Relaxed structures from a DFT study of Sn on Sb's site at the intrinsic stacking fault on (111) in GaSb (F-43m)

They can include metastable forms and reference structures, such as a clean host or a free molecule. Learned potentials proposed many of the starting structures, and made any amorphous part.

A guest at one site (Ga96Sb95Sn, charge -1), relaxed in r2SCAN:
192
Lattice="13.009 -7.5107 0 0 15.0215 0 0 0 28.3559" pbc="T T T"
Sb 6.507 -3.753 2.633
Sb 10.846 -3.758 2.629
Sb 4.349 -0.007 2.625
Sb 8.672 -0.003 2.633
Sb 2.168 3.77 2.625
Sb 6.499 3.752 2.629
Sb 10.838 3.757 2.632
Sb 0.003 7.512 2.632
Sb 4.334 7.512 2.633
Sb 8.673 7.508 2.633
Sb 12.996 7.503 2.626
Sb 2.168 11.273 2.629
Ga 8.676 -5.007 3.511
Ga 6.503 -1.25 3.526
Ga 10.843 -1.253 3.511
Ga 2.169 -1.238 3.507
Ga 0.011 2.497 3.507
Ga 4.325 2.498 3.508
Ga 8.67 2.504 3.511
Ga 2.168 6.257 3.526
Ga 6.503 6.257 3.511
Ga 10.843 6.26 3.526
Ga 0.001 10.018 3.511
Ga 4.335 10.017 3.511
Sb 8.674 -5.008 6.171
Sb 2.168 -1.251 6.169
Sb 6.51 -1.255 6.182
Sb 10.843 -1.253 6.171
Sb 0 2.504 6.169
Sb 4.336 2.504 6.169
Sb 8.671 2.503 6.171
Sb 2.168 6.266 6.182
Sb 6.503 6.258 6.172
Sb 10.835 6.256 6.182
Sb 0 10.017 6.171
Sb 4.336 10.017 6.171
Ga 10.843 -6.258 7.057
Ga 4.336 -2.501 7.057
Ga 8.678 -2.506 7.061
Ga 2.168 1.252 7.056
Ga 6.503 1.253 7.057
Ga 10.841 1.252 7.054
Ga 0.001 5.006 7.057
Ga 4.336 5.006 7.057
Ga 8.668 5.005 7.062
Ga 2.168 8.768 7.061
Ga 6.505 8.763 7.054
Ga 0.001 12.52 7.057
Sb 10.841 -6.258 9.714
Sb 4.335 -2.503 9.714
Sb 8.675 -2.505 9.716
Sb 2.168 1.252 9.713
Sb 6.504 1.253 9.714
Sb 10.84 1.252 9.71
Sb -0.001 5.007 9.713
Sb 4.336 5.007 9.714
Sb 8.67 5.006 9.717
Sb 2.168 8.766 9.716
Sb 6.504 8.763 9.711
Sb 0 12.518 9.714
Ga 6.505 -3.755 10.602
Ga 10.843 -3.756 10.607
Ga 0 0.001 10.603
Ga 4.336 0.001 10.603
Ga 8.673 0.001 10.602
Ga 2.168 3.756 10.603
Ga 6.503 3.755 10.607
Ga 10.841 3.756 10.602
Ga 0 7.511 10.602
Ga 4.337 7.511 10.602
Ga 8.673 7.512 10.602
Ga 2.168 11.269 10.607
Sb 6.503 -3.756 13.273
Sb 10.841 -3.755 13.277
Sb 0 0 13.274
Sb 4.336 0 13.274
Sb 8.672 0.001 13.273
Sb 13.008 0 13.272
Sb 2.168 3.755 13.274
Sb 6.504 3.755 13.277
Sb 10.841 3.755 13.273
Sb 4.337 7.51 13.273
Sb 8.672 7.512 13.273
Sb 2.168 11.266 13.277
Ga 4.336 -2.504 14.17
Ga 8.67 -2.503 14.167
Ga 2.167 1.252 14.171
Ga 6.504 1.251 14.17
Ga 10.84 1.252 14.17
Ga -0.001 5.007 14.17
Ga 4.335 5.007 14.17
Ga 8.673 5.008 14.167
Ga 13.007 5.007 14.17
Ga 2.167 8.76 14.167
Ga 6.503 8.762 14.17
Ga 10.84 8.762 14.17
Sb 10.842 -6.258 16.837
Sb 4.337 -2.502 16.837
Sb 8.67 -2.501 16.834
Sb 2.169 1.253 16.839
Sb 6.505 1.253 16.837
Sb 10.842 1.253 16.838
Sb 0.001 5.007 16.837
Sb 4.337 5.008 16.837
Sb 8.677 5.01 16.834
Sb 2.169 8.759 16.834
Sb 6.506 8.764 16.838
Sb 0.001 12.519 16.837
Ga 6.505 -3.754 17.73
Ga 10.838 -3.752 17.723
Ga 0.001 0.001 17.732
Ga 4.338 0.001 17.732
Ga 8.673 0.002 17.73
Ga 2.17 3.757 17.732
Ga 6.51 3.759 17.723
Ga 10.843 3.757 17.73
Ga 0.001 7.511 17.73
Ga 4.338 7.511 17.73
Ga 8.675 7.513 17.73
Ga 2.17 11.262 17.723
Sb 6.503 -3.754 20.381
Sb 10.836 -3.752 20.371
Sb 0.003 0.002 20.381
Sb 4.334 0.002 20.381
Sb 8.671 0.001 20.381
Sb 2.169 3.752 20.381
Sb 6.51 3.758 20.371
Sb 10.843 3.757 20.381
Sb 0 7.509 20.381
Sb 4.336 7.509 20.381
Sb 8.675 7.512 20.381
Sb 2.168 11.26 20.371
Ga 8.673 -5.005 21.267
Ga 13 -5.001 21.265
Ga 10.839 -1.252 21.266
Ga 6.502 -1.249 21.27
Ga 4.346 2.509 21.266
Ga 8.674 2.506 21.267
Ga 2.169 6.256 21.27
Ga 6.507 6.259 21.267
Ga 10.845 6.261 21.27
Ga 0.002 10.013 21.267
Ga 4.336 10.013 21.267
Ga 2.169 13.759 21.265
Sb 8.676 -5.008 23.92
Sb 10.843 -1.255 23.919
Sb 2.168 -1.238 23.909
Sb 6.499 -1.248 23.923
Sb 0.013 2.496 23.908
Sb 4.323 2.496 23.91
Sb 8.669 2.503 23.92
Sb 2.168 6.253 23.923
Sb 6.502 6.256 23.92
Sb 10.847 6.263 23.923
Sb 0.001 10.018 23.92
Sb 4.335 10.018 23.92
Ga 10.851 -6.25 24.81
Ga 4.325 -2.498 24.81
Ga 8.67 -2.501 24.802
Ga 6.495 1.26 24.81
Ga 10.841 1.252 24.799
Ga -0.001 4.995 24.81
Ga 4.338 4.995 24.81
Ga 8.677 5.01 24.802
Ga 2.169 8.759 24.802
Ga 6.505 8.763 24.799
Ga 0.012 12.523 24.81
Ga 2.168 1.251 24.854
Sb 4.348 -2.495 27.465
Sb 8.676 -2.505 27.457
Sb 6.504 1.238 27.465
Sn 2.168 1.252 27.457
Sb 10.841 1.252 27.454
Sb 0.013 5.013 27.465
Sb 4.323 5.014 27.465
Sb 8.669 5.005 27.457
Sb 12.997 5.015 27.465
Sb 10.842 8.748 27.465
Sb 2.169 8.767 27.457
Sb 6.504 8.763 27.454
Ga 10.85 -3.761 28.323
Ga 0.043 0.025 28.318
Ga 4.295 0.025 28.318
Ga 8.677 0.002 28.328
Ga 13.006 0.002 28.327
Ga 2.169 3.707 28.318
Ga 6.495 3.751 28.323
Ga 10.841 3.752 28.327
Ga 4.34 7.513 28.328
Ga 8.67 7.513 28.328
Ga 2.169 11.277 28.323
Ga 6.505 11.263 28.328
